Relaxed structures: F-43m AlP(111)A on P-6m2 InSe(0001)

4 cells of AlP(111)A on 4 of InSe(0001), with [10-1] along [11-20]; the film is strained by +4.2% and +4.2% in the plane and −1.7% along its normal. The learned potential PET-MAD placed the film on the substrate, for up to three pairs of terminations. DFT then relaxed up to 6 Å on each side of the interface, with the rest of the substrate held and the rest of the film rigid, and the same atoms of each slab alone.

The interface (28 Al, 32 In, 28 P and 32 Se atoms), relaxed in r2SCAN+rVV10:
120
Lattice="8.0519 0 0 -4.026 6.9732 0 0 0 67.2" pbc="T T F"
Se 0.005 0.007 6.9
Se 4.031 0.007 6.9
Se -2.008 3.493 6.9
Se 2.018 3.493 6.9
In 0.005 2.331 8.172
In 4.031 2.331 8.172
In -2.008 5.817 8.172
In 2.018 5.817 8.172
In 0 2.324 10.961
In 4.026 2.324 10.961
In -2.013 5.811 10.961
In 2.013 5.811 10.961
Se 0 0 12.229
Se 4.026 0 12.229
Se -2.013 3.487 12.229
Se 2.013 3.487 12.229
Se 2.013 1.162 15.351
Se 6.039 1.162 15.351
Se 0 4.649 15.351
Se 4.026 4.649 15.351
In 0 0 16.619
In 4.026 0 16.619
In -2.013 3.487 16.619
In 2.013 3.487 16.619
In 0 0 19.406
In 4.026 0 19.406
In -2.013 3.487 19.406
In 2.013 3.487 19.406
Se 2.013 1.162 20.674
Se 6.039 1.162 20.674
Se 0 4.649 20.674
Se 4.026 4.649 20.674
Se 0 0 23.796
Se 4.026 0 23.796
Se -2.013 3.487 23.796
Se 2.013 3.487 23.796
In 0 2.324 25.064
In 4.026 2.324 25.064
In -2.013 5.811 25.064
In 2.013 5.811 25.064
In 0 2.324 27.852
In 4.026 2.324 27.852
In -2.013 5.811 27.852
In 2.013 5.811 27.852
Se 0 0 29.119
Se 4.026 0 29.119
Se -2.013 3.487 29.119
Se 2.013 3.487 29.119
Se 2.013 1.162 32.241
Se 6.039 1.162 32.241
Se 0 4.649 32.241
Se 4.026 4.649 32.241
In 0.004 0.004 33.513
In 4.021 0.003 33.514
In -2.013 3.487 33.48
In 2.012 3.481 33.513
In 0.124 0.064 36.31
In 3.903 0.067 36.312
In 2.016 3.341 36.309
In -2.007 3.479 36.261
Se 6.042 1.141 37.483
Se 4.02 4.648 37.483
Se 0.016 4.651 37.483
Se 2.011 1.159 37.801
Al 6.045 1.287 40.187
Al -0.113 4.567 40.186
Al 4.155 4.565 40.189
P 0.108 2.253 40.43
P 3.93 2.254 40.433
P -2.008 5.915 40.431
P 2.018 5.798 40.487
Al 0.003 2.313 42.799
Al 4.02 2.312 42.801
Al -2.014 5.808 42.799
Al 2.011 5.803 42.89
P 2.009 3.474 43.568
P 6.035 3.48 43.574
P -0.008 6.968 43.569
P 4.027 6.968 43.568
Al 2.001 3.486 45.94
Al 6.027 3.486 45.94
Al -0.012 6.972 45.94
Al 4.014 6.972 45.94
P 2.002 1.161 46.669
P 6.027 1.161 46.669
P -0.011 4.647 46.669
P 4.014 4.647 46.669
Al 2.001 1.161 49.039
Al 6.027 1.161 49.039
Al -0.012 4.648 49.039
Al 4.014 4.648 49.039
P -0.012 2.323 49.769
P 4.014 2.323 49.769
P -2.024 5.81 49.769
P 2.002 5.81 49.769
Al -0.012 2.324 52.139
Al 4.014 2.324 52.139
Al -2.025 5.81 52.139
Al 2.001 5.81 52.139
P 2.002 3.485 52.868
P 6.027 3.485 52.868
P -0.012 6.972 52.868
P 4.014 6.972 52.868
Al 2.001 3.486 55.238
Al 6.027 3.486 55.238
Al -0.012 6.972 55.238
Al 4.014 6.972 55.238
P 2.02 1.159 55.861
P 6.011 1.159 55.851
P -0.011 4.658 55.915
P 4.012 4.652 56.159
Al 1.964 1.19 58.205
Al 6.022 1.175 58.199
Al -0.026 4.573 58.324
P -0.029 2.26 58.704
Al 4.002 4.737 58.662
P 4 2.218 59.157
P -1.906 5.934 59.178
P 1.851 5.927 59.181
Al 3.988 0.09 60.275

The strained slab of F-43m AlP(111)A alone (28 Al and 28 P atoms), relaxed in r2SCAN+rVV10:
56
Lattice="8.0519 0 0 -4.026 6.9732 0 0 0 33.6" pbc="T T F"
Al 6.054 1.309 6.845
Al -0.13 4.544 6.846
Al 4.182 4.548 6.846
P 0.134 2.235 6.884
P 3.923 2.241 6.887
P 2.024 5.793 6.942
P -2.002 5.925 6.887
Al 0.016 2.304 9.263
Al 4.034 2.305 9.267
Al -2.001 5.798 9.267
Al 2.025 5.793 9.365
P 2.024 3.464 10.041
P -4.011 6.959 10.041
P 0.006 6.959 10.042
P -2.001 3.469 10.058
Al -2.005 3.471 12.418
Al 2.021 3.471 12.418
Al -4.018 6.958 12.418
Al 0.008 6.958 12.418
P 2.022 1.146 13.147
P 6.048 1.146 13.147
P 0.009 4.633 13.147
P 4.035 4.633 13.147
Al 2.021 1.147 15.517
Al 6.047 1.147 15.517
Al 0.008 4.633 15.517
Al 4.034 4.633 15.517
P 0.009 2.309 16.247
P 4.035 2.309 16.247
P -2.004 5.795 16.247
P 2.022 5.795 16.247
Al 0.008 2.309 18.617
Al 4.034 2.309 18.617
Al -2.005 5.796 18.617
Al 2.021 5.796 18.617
P -2.004 3.471 19.346
P 2.022 3.471 19.346
P -4.017 6.957 19.346
P 0.009 6.957 19.346
Al -2.005 3.471 21.716
Al 2.021 3.471 21.716
Al -4.018 6.958 21.716
Al 0.008 6.958 21.716
P 2.041 1.144 22.339
P 6.032 1.144 22.329
P 0.01 4.644 22.393
P 4.033 4.638 22.637
Al 1.984 1.176 24.683
Al 6.043 1.161 24.677
Al -0.006 4.559 24.802
Al 4.022 4.723 25.14
P -0.009 2.245 25.182
P 4.02 2.204 25.635
P -1.885 5.92 25.656
P 1.872 5.913 25.659
Al 4.008 0.076 26.753

The interface (28 Al, 32 In, 28 P and 32 Se atoms), relaxed in r2SCAN+rVV10:
120
Lattice="8.0519 0 0 -4.026 6.9732 0 0 0 67.2" pbc="T T F"
Se 0.005 0.007 7.418
Se 4.031 0.007 7.418
Se -2.008 3.493 7.418
Se 2.018 3.493 7.418
In 0.005 2.331 8.69
In 4.031 2.331 8.69
In -2.008 5.817 8.69
In 2.018 5.817 8.69
In 0 2.324 11.479
In 4.026 2.324 11.479
In -2.013 5.811 11.479
In 2.013 5.811 11.479
Se 0 0 12.747
Se 4.026 0 12.747
Se -2.013 3.487 12.747
Se 2.013 3.487 12.747
Se 2.013 1.162 15.868
Se 6.039 1.162 15.868
Se 0 4.649 15.868
Se 4.026 4.649 15.868
In 0 0 17.137
In 4.026 0 17.137
In -2.013 3.487 17.137
In 2.013 3.487 17.137
In 0 0 19.924
In 4.026 0 19.924
In -2.013 3.487 19.924
In 2.013 3.487 19.924
Se 2.013 1.162 21.192
Se 6.039 1.162 21.192
Se 0 4.649 21.192
Se 4.026 4.649 21.192
Se 0 0 24.314
Se 4.026 0 24.314
Se -2.013 3.487 24.314
Se 2.013 3.487 24.314
In 0 2.324 25.582
In 4.026 2.324 25.582
In -2.013 5.811 25.582
In 2.013 5.811 25.582
In 0 2.324 28.37
In 4.026 2.324 28.37
In -2.013 5.811 28.37
In 2.013 5.811 28.37
Se 0 0 29.637
Se 4.026 0 29.637
Se -2.013 3.487 29.637
Se 2.013 3.487 29.637
Se 2.013 1.162 32.759
Se 6.039 1.162 32.759
Se 0 4.649 32.759
Se 4.026 4.649 32.759
In -0.001 0.007 33.997
In 1.995 3.493 33.999
In 6.03 3.5 34.059
In -0.04 6.968 34.129
In -1.267 5.285 36.188
In 4.866 1.92 36.435
In -0.066 0.134 36.834
In 2.024 3.495 36.833
Se 2.326 1.066 37.938
Se 4.33 4.577 37.915
Se -0.978 2.297 38.092
P 0.307 4.837 38.143
Se 1.501 6.709 38.067
Al 6.164 1.183 40.169
Al 2.113 1.201 40.372
Al 4.137 4.686 40.367
Al 0.047 4.709 40.495
P 0.089 0.04 41.029
P 4.129 0.09 41.118
P -1.95 3.5 41.112
P 2.108 3.532 41.066
Al 0.088 0.046 43.426
Al 4.118 0.06 43.474
Al -1.93 3.534 43.473
Al 2.115 3.528 43.453
P 0.096 2.368 44.17
P 4.118 2.374 44.195
P -1.924 5.864 44.179
P 2.108 5.856 44.173
Al 0.1 2.369 46.552
Al 4.126 2.369 46.552
Al -1.913 5.855 46.552
Al 2.113 5.855 46.552
P 2.114 1.207 47.282
P 6.14 1.207 47.282
P 0.101 4.693 47.282
P 4.127 4.693 47.282
Al 2.113 1.207 49.652
Al 6.139 1.207 49.652
Al 0.1 4.693 49.652
Al 4.126 4.693 49.652
P 0.101 0.045 50.381
P 4.127 0.045 50.381
P -1.912 3.531 50.381
P 2.114 3.531 50.381
Al 0.1 0.044 52.751
Al 4.126 0.044 52.751
Al -1.913 3.531 52.751
Al 2.113 3.531 52.751
P 0.101 2.369 53.48
P 4.127 2.369 53.48
P -1.912 5.856 53.48
P 2.114 5.856 53.48
Al 2.102 5.853 55.845
Al 0.108 2.358 55.86
Al 4.097 2.357 55.86
Al -1.926 5.876 55.861
P 2.102 1.207 56.553
P 6.127 1.234 56.585
P 0.062 4.678 56.584
P 4.139 4.677 56.586
Al 6.118 0.683 58.889
Al 2.095 1.207 58.931
Al 3.663 4.949 58.887
Al 0.538 4.956 58.887
P 0.109 0.059 59.805
P 4.082 0.059 59.808
P 2.098 3.503 59.806

The strained slab of F-43m AlP(111)A alone (28 Al and 28 P atoms), relaxed in r2SCAN+rVV10:
56
Lattice="8.0519 0 0 -4.026 6.9732 0 0 0 34.56" pbc="T T F"
P -1.921 5.859 6.796
Al 2.113 0.902 8.196
Al 4.388 4.846 8.196
Al -0.173 4.852 8.19
P 2.108 3.532 8.605
Al 6.141 1.206 9.06
P 0.074 0.061 9.161
P 4.154 0.063 9.154
P -1.915 3.498 9.154
Al 2.113 3.532 11.133
Al 0.085 0.054 11.51
Al 4.141 0.054 11.507
Al -1.914 3.514 11.507
P 0.145 2.394 12.134
P 4.083 2.394 12.134
P 2.114 5.805 12.134
P -1.911 5.855 12.164
Al 0.104 2.367 14.516
Al 4.13 2.367 14.516
Al -1.909 5.853 14.516
Al 2.117 5.853 14.516
P 2.118 1.205 15.245
P 6.144 1.205 15.245
P 0.105 4.692 15.245
P 4.131 4.692 15.245
Al 2.117 1.205 17.615
Al 6.143 1.205 17.615
Al 0.104 4.691 17.615
Al 4.13 4.691 17.615
P 0.105 0.043 18.344
P 4.131 0.043 18.344
P -1.908 3.529 18.344
P 2.118 3.529 18.344
Al 0.104 0.043 20.714
Al 4.13 0.043 20.714
Al -1.909 3.529 20.714
Al 2.117 3.529 20.714
P 0.105 2.367 21.444
P 4.131 2.367 21.444
P -1.908 5.854 21.444
P 2.118 5.854 21.444
Al 0.112 2.356 23.823
Al 4.101 2.356 23.823
Al -1.922 5.874 23.824
Al 2.106 5.852 23.808
P 2.106 1.205 24.516
P 6.131 1.232 24.548
P 0.066 4.676 24.547
P 4.143 4.675 24.549
Al 6.122 0.681 26.852
Al 2.099 1.205 26.894
Al 3.667 4.947 26.85
Al 0.542 4.954 26.85
P 0.113 0.057 27.768
P 4.086 0.057 27.771
P 2.102 3.501 27.769
